Relaxed structures: Pnma TiSi(001) on P63mc CdS(11-20)

2 cells of TiSi(001) on 1 of CdS(11-20), with [100] along [0001]; the film is strained by +4.0% and −0.9% in the plane and −0.6% along its normal. The learned potential PET-MAD placed the film on the substrate, for up to three pairs of terminations. DFT then relaxed up to 6 Å on each side of the interface, with the rest of the substrate held and the rest of the film rigid, and the same atoms of each slab alone.

The strained slab of Pnma TiSi(001) alone (20 Si and 20 Ti atoms), relaxed in r2SCAN+rVV10:
40
Lattice="6.7608 0 0 0 7.1867 0 0 0 24" pbc="T T F"
Si 6.619 2.854 6.511
Si 6.619 6.447 6.511
Ti 1.574 1.057 6.631
Ti 1.574 4.651 6.631
Si 3.295 2.853 7.417
Si 3.295 6.447 7.417
Ti 5.245 1.057 7.691
Ti 5.245 4.651 7.691
Ti 0.909 2.853 8.94
Ti 0.909 6.446 8.94
Si 2.773 1.057 8.998
Si 2.773 4.65 8.998
Si 6.14 1.056 10.05
Si 6.14 4.65 10.05
Ti 4.267 2.853 10.083
Ti 4.267 6.446 10.083
Ti 1.83 1.056 11.406
Ti 1.83 4.649 11.406
Si 6.728 2.853 11.488
Si 6.728 6.446 11.488
Si 3.347 2.852 12.511
Si 3.347 6.445 12.511
Ti 5.217 1.063 12.603
Ti 5.217 4.656 12.603
Si 2.76 1.056 13.944
Ti 0.897 2.853 13.883
Si 2.76 4.649 13.944
Ti 0.897 6.447 13.883
Si 6.157 1.059 14.99
Ti 4.285 2.852 15.039
Si 6.157 4.652 14.99
Ti 4.285 6.445 15.039
Ti 1.879 1.057 16.319
Ti 1.879 4.65 16.319
Si 6.728 2.856 16.535
Si 6.728 6.449 16.535
Ti 4.988 1.059 17.347
Ti 4.988 4.652 17.347
Si 3.264 2.856 17.456
Si 3.264 6.449 17.456
